Relaxed structures from a DFT study of the reaction MoCl3* → MoCl2* + Cl* (further dissociation; following MoCl5 → MoCl4* + Cl* and then MoCl4* → MoCl3* + Cl*; the grafted Mo is bonded to five Co of the surface) on bare Co(0001)

They can include metastable forms and reference structures, such as a clean host or a free molecule. Learned potentials proposed many of the starting structures, and made any amorphous part.

A slab (Cl5Co64Mo, net moment 113.6 μB), relaxed in r2SCAN+rVV10 with the first 32 atoms held:
70
Lattice="9.8533 0 0 -4.9267 8.5332 0 0 0 22.5" pbc="T T F"
Co 0 1.422 6
Co 2.463 1.422 6
Co 4.927 1.422 6
Co 7.39 1.422 6
Co -1.232 3.555 6
Co 1.232 3.555 6
Co 3.695 3.555 6
Co 6.158 3.555 6
Co -2.463 5.689 6
Co 0 5.689 6
Co 2.463 5.689 6
Co 4.927 5.689 6
Co -3.695 7.822 6
Co -1.232 7.822 6
Co 1.232 7.822 6
Co 3.695 7.822 6
Co 1.232 0.711 8.001
Co 3.695 0.711 8.001
Co 6.158 0.711 8.001
Co 8.622 0.711 8.001
Co 0 2.844 8.001
Co 2.463 2.844 8.001
Co 4.927 2.844 8.001
Co 7.39 2.844 8.001
Co -1.232 4.978 8.001
Co 1.232 4.978 8.001
Co 3.695 4.978 8.001
Co 6.158 4.978 8.001
Co -2.463 7.111 8.001
Co 0 7.111 8.001
Co 2.463 7.111 8.001
Co 4.927 7.111 8.001
Co 2.45 1.422 10.038
Co -1.247 3.542 10.021
Co 3.708 3.547 10.042
Co -1.246 7.818 10.035
Co 1.239 7.851 10.02
Co 0.004 1.419 10.069
Co 4.931 1.431 10.075
Co 7.392 1.42 10.084
Co 1.232 3.578 10.062
Co 6.156 3.568 10.092
Co -2.472 5.704 10.059
Co 0.016 5.686 10.085
Co 2.448 5.685 10.062
Co 4.932 5.695 10.055
Co -3.691 7.828 10.11
Co 3.696 7.82 10.066
Co 3.655 0.697 11.946
Co 2.485 2.824 11.941
Co -0.005 2.876 11.936
Co 3.722 4.978 11.935
Co 2.414 7.111 11.934
Co 8.633 0.703 12.011
Co 7.397 2.838 12.021
Co 4.919 2.856 12.049
Co -1.228 4.917 11.951
Co 6.16 5.018 12.032
Co -2.433 7.088 12.038
Co 4.9 7.123 12.027
Co 0.014 7.193 11.984
Co 1.228 0.733 12.061
Co 6.145 0.723 12.053
Co 1.272 4.938 12.15
Cl 9.792 0.034 13.895
Cl 6.181 2.18 13.888
Mo -0.311 6.163 13.905
Cl -2.74 5.902 14.141
Cl 1.779 5.23 14.463
Cl -0.39 7.728 15.595

A slab (Cl5Co64Mo, net moment 114.8 μB), relaxed in r2SCAN+rVV10 with the first 32 atoms held:
70
Lattice="9.8533 0 0 -4.9267 8.5332 0 0 0 22.5" pbc="T T F"
Co 0 1.422 6
Co 2.463 1.422 6
Co 4.927 1.422 6
Co 7.39 1.422 6
Co -1.232 3.555 6
Co 1.232 3.555 6
Co 3.695 3.555 6
Co 6.158 3.555 6
Co -2.463 5.689 6
Co 0 5.689 6
Co 2.463 5.689 6
Co 4.927 5.689 6
Co -3.695 7.822 6
Co -1.232 7.822 6
Co 1.232 7.822 6
Co 3.695 7.822 6
Co 1.232 0.711 8.001
Co 3.695 0.711 8.001
Co 6.158 0.711 8.001
Co 8.622 0.711 8.001
Co 0 2.844 8.001
Co 2.463 2.844 8.001
Co 4.927 2.844 8.001
Co 7.39 2.844 8.001
Co -1.232 4.978 8.001
Co 1.232 4.978 8.001
Co 3.695 4.978 8.001
Co 6.158 4.978 8.001
Co -2.463 7.111 8.001
Co 0 7.111 8.001
Co 2.463 7.111 8.001
Co 4.927 7.111 8.001
Co 2.457 1.421 10.03
Co -1.239 3.53 10.034
Co 3.703 3.559 10.048
Co 1.244 7.847 9.999
Co -0.002 1.424 10.079
Co 4.935 1.424 10.068
Co 7.389 1.425 10.097
Co 1.211 3.56 10.071
Co 6.158 3.57 10.096
Co -2.475 5.707 10.071
Co 0.014 5.678 10.071
Co 2.455 5.679 10.053
Co 4.922 5.69 10.076
Co -3.698 7.822 10.096
Co -1.247 7.801 10.05
Co 3.705 7.829 10.053
Co 3.672 0.701 11.935
Co 2.485 2.838 11.922
Co 2.432 7.127 11.922
Co 1.258 0.72 12.015
Co 8.611 0.676 12.018
Co 4.91 2.818 12.018
Co -0.031 2.888 12.038
Co 7.363 2.868 12.038
Co -1.256 4.954 11.996
Co 3.674 4.954 11.997
Co 4.901 7.116 12.009
Co 0.053 7.166 11.972
Co 6.158 0.713 12.066
Co 1.267 4.951 12.057
Co 6.2 4.996 12.075
Co -2.444 7.145 12.081
Mo -0.56 6.107 13.808
Cl 0.008 1.391 13.865
Cl 6.137 2.158 13.903
Cl 4.809 5.688 13.866
Cl 1.26 4.948 14.61
Cl -2.235 7.413 14.686

A slab (Cl5Co64Mo, net moment 114.6 μB), relaxed in r2SCAN+rVV10 with the first 32 atoms held:
70
Lattice="9.8533 0 0 -4.9267 8.5332 0 0 0 22.5" pbc="T T F"
Co 0 1.422 6
Co 2.463 1.422 6
Co 4.927 1.422 6
Co 7.39 1.422 6
Co -1.232 3.555 6
Co 1.232 3.555 6
Co 3.695 3.555 6
Co 6.158 3.555 6
Co -2.463 5.689 6
Co 0 5.689 6
Co 2.463 5.689 6
Co 4.927 5.689 6
Co -3.695 7.822 6
Co -1.232 7.822 6
Co 1.232 7.822 6
Co 3.695 7.822 6
Co 1.232 0.711 8.001
Co 3.695 0.711 8.001
Co 6.158 0.711 8.001
Co 8.622 0.711 8.001
Co 0 2.844 8.001
Co 2.463 2.844 8.001
Co 4.927 2.844 8.001
Co 7.39 2.844 8.001
Co -1.232 4.978 8.001
Co 1.232 4.978 8.001
Co 3.695 4.978 8.001
Co 6.158 4.978 8.001
Co -2.463 7.111 8.001
Co 0 7.111 8.001
Co 2.463 7.111 8.001
Co 4.927 7.111 8.001
Co 2.461 1.422 10.037
Co -1.24 3.528 10.026
Co 3.703 3.563 10.047
Co -2.459 5.713 10.034
Co 1.251 7.832 10.007
Co 0.003 1.419 10.073
Co 4.93 1.417 10.071
Co 7.389 1.42 10.103
Co 6.158 3.548 10.068
Co 1.218 3.559 10.061
Co 0.017 5.681 10.078
Co 2.45 5.688 10.098
Co 4.915 5.689 10.051
Co -3.698 7.825 10.083
Co -1.242 7.807 10.059
Co 3.692 7.83 10.08
Co 3.677 0.697 11.946
Co 2.498 2.854 11.927
Co 6.19 4.997 11.923
Co 1.26 0.725 12.016
Co 8.611 0.709 12.015
Co 4.914 2.842 12.029
Co -0.025 2.89 12.025
Co 7.357 2.868 12.045
Co -1.269 4.945 11.977
Co 3.718 4.975 12.02
Co 4.924 7.093 11.983
Co 0.051 7.154 11.996
Co 6.147 0.706 12.054
Co 1.235 4.934 12.054
Co -2.468 7.129 12.08
Co 2.459 7.111 12.053
Mo -0.662 6.063 13.81
Cl 0.015 1.415 13.863
Cl 6.124 2.149 13.903
Cl 3.806 6.416 13.877
Cl -2.48 7.222 14.621
Cl 1.023 4.817 14.72

A slab (Cl5Co64Mo, net moment 114.8 μB), relaxed in r2SCAN+rVV10 with the first 32 atoms held:
70
Lattice="9.8533 0 0 -4.9267 8.5332 0 0 0 22.5" pbc="T T F"
Co 0 1.422 6
Co 2.463 1.422 6
Co 4.927 1.422 6
Co 7.39 1.422 6
Co -1.232 3.555 6
Co 1.232 3.555 6
Co 3.695 3.555 6
Co 6.158 3.555 6
Co -2.463 5.689 6
Co 0 5.689 6
Co 2.463 5.689 6
Co 4.927 5.689 6
Co -3.695 7.822 6
Co -1.232 7.822 6
Co 1.232 7.822 6
Co 3.695 7.822 6
Co 1.232 0.711 8.001
Co 3.695 0.711 8.001
Co 6.158 0.711 8.001
Co 8.622 0.711 8.001
Co 0 2.844 8.001
Co 2.463 2.844 8.001
Co 4.927 2.844 8.001
Co 7.39 2.844 8.001
Co -1.232 4.978 8.001
Co 1.232 4.978 8.001
Co 3.695 4.978 8.001
Co 6.158 4.978 8.001
Co -2.463 7.111 8.001
Co 0 7.111 8.001
Co 2.463 7.111 8.001
Co 4.927 7.111 8.001
Co -1.249 3.535 10.002
Co 3.698 3.541 10.042
Co 1.236 3.563 10.047
Co -2.454 5.705 10.043
Co 2.452 5.689 10.045
Co 4.931 5.698 10.023
Co 1.235 7.845 10.017
Co 0.016 1.417 10.083
Co 2.455 1.417 10.079
Co 4.917 1.417 10.095
Co 7.391 1.42 10.079
Co 6.155 3.547 10.072
Co 0.015 5.678 10.084
Co -3.692 7.839 10.136
Co -1.249 7.821 10.053
Co 3.699 7.819 10.065
Co -0.031 2.893 11.921
Co 3.718 4.974 11.913
Co 6.152 5.011 11.94
Co 2.411 7.119 11.932
Co 3.689 0.666 12.036
Co 8.621 0.713 11.989
Co 7.39 2.847 12.045
Co 2.474 2.855 11.982
Co 4.94 2.869 12.024
Co -1.26 4.919 12
Co -2.451 7.064 12.043
Co 4.904 7.083 12.036
Co 0.012 7.157 12.005
Co 6.14 0.717 12.051
Co 1.288 4.959 12.052
Co 1.168 0.71 12.189
Mo -0.56 5.969 13.821
Cl 2.6 1.599 13.896
Cl 6.171 2.151 13.899
Cl 4.574 8.38 13.92
Cl 1.38 4.985 14.571
Cl -2.373 6.783 14.925

A slab (Cl5Co64Mo, net moment 114.8 μB), relaxed in r2SCAN+rVV10 with the first 32 atoms held:
70
Lattice="9.8533 0 0 -4.9267 8.5332 0 0 0 22.5" pbc="T T F"
Co 0 1.422 6
Co 2.463 1.422 6
Co 4.927 1.422 6
Co 7.39 1.422 6
Co -1.232 3.556 6
Co 1.232 3.556 6
Co 3.695 3.556 6
Co 6.158 3.556 6
Co -2.463 5.689 6
Co 0 5.689 6
Co 2.463 5.689 6
Co 4.927 5.689 6
Co -3.695 7.822 6
Co -1.232 7.822 6
Co 1.232 7.822 6
Co 3.695 7.822 6
Co 1.232 0.711 8.001
Co 3.695 0.711 8.001
Co 6.158 0.711 8.001
Co 8.622 0.711 8.001
Co 0 2.844 8.001
Co 2.463 2.844 8.001
Co 4.927 2.844 8.001
Co 7.39 2.844 8.001
Co -1.232 4.978 8.001
Co 1.232 4.978 8.001
Co 3.695 4.978 8.001
Co 6.158 4.978 8.001
Co -2.463 7.111 8.001
Co 0 7.111 8.001
Co 2.463 7.111 8.001
Co 4.927 7.111 8.001
Co -1.247 3.531 9.998
Co 3.696 3.547 10.048
Co 4.924 5.695 10.03
Co 1.249 7.841 10.034
Co -0.001 1.41 10.053
Co 2.46 1.425 10.075
Co 4.914 1.416 10.096
Co 7.386 1.42 10.097
Co 6.161 3.548 10.067
Co 1.236 3.567 10.054
Co -2.453 5.712 10.05
Co 0.016 5.681 10.071
Co 2.448 5.704 10.071
Co -3.696 7.824 10.096
Co -1.253 7.823 10.07
Co 3.693 7.823 10.079
Co -0.03 2.863 11.922
Co 3.711 4.962 11.922
Co 6.155 5.002 11.935
Co 1.215 0.731 12.009
Co 6.124 0.722 12.039
Co 8.646 0.737 12.017
Co 2.474 2.874 11.996
Co 4.941 2.871 12.018
Co -1.254 4.903 11.972
Co 0.008 7.143 11.995
Co 2.41 7.115 12.038
Co 4.932 7.083 12.015
Co 3.699 0.665 12.073
Co 7.388 2.843 12.064
Co 1.272 4.96 12.058
Co -2.483 7.076 12.081
Mo -0.642 5.962 13.807
Cl 2.407 1.526 13.865
Cl 6.129 2.142 13.903
Cl 3.727 7.833 13.864
Cl 1.273 4.967 14.606
Cl -2.609 6.762 14.685
